Relaxed point defects in HfInIrRu (F-43m)

Each is one defect in a periodic cell, named by the atoms that it adds and removes. Nearby atoms may have rearranged, and its site needn't be the most stable one. Unless it was free, the lattice is the bulk crystal's, which may come from another functional.

One interstitial H atom (HHf8In8Ir8Ru8), relaxed in PBEsol with the lattice free:
33
Lattice="6.3954 0 -6.3954 0.0062 -6.444 6.4015 -6.4077 0 -6.4077" pbc="T T T"
Hf -0.035 -3.18 -9.589
Ru -1.643 -1.587 -7.985
Ir 1.571 -1.578 -7.983
Hf -0.04 -6.418 -6.371
Hf -3.221 -3.218 -6.379
In -0.036 -3.184 -6.375
Hf 3.178 -3.18 -6.376
Ru -1.627 -4.829 -4.785
Ir 1.575 -4.808 -4.793
Ru -4.827 -1.587 -4.801
Ir -1.627 -1.596 -4.785
Ru 1.574 -1.587 -4.769
Ir 4.775 -1.569 -4.779
Hf -3.213 -6.418 -3.199
In -0.018 -6.42 -3.177
Hf 3.169 -6.418 -3.173
In -3.217 -3.184 -3.195
Hf -0.032 -3.218 -3.191
In 3.189 -3.212 -3.193
H -4.824 -6.42 -1.587
Ir -1.634 -4.808 -1.584
Ru 1.577 -4.812 -1.581
Ir 4.789 -4.808 -1.578
Ru -4.824 -4.715 -1.587
Ir 1.577 -1.692 -1.581
Ru -1.61 -1.587 -1.584
In -3.188 -6.417 0.049
Hf -0.015 -6.418 0.011
In 3.173 -6.42 0.014
In -0.034 -3.212 0.03
Ru -1.62 -4.8 1.617
Ir 1.58 -4.808 1.63
In -0.053 -6.417 3.184
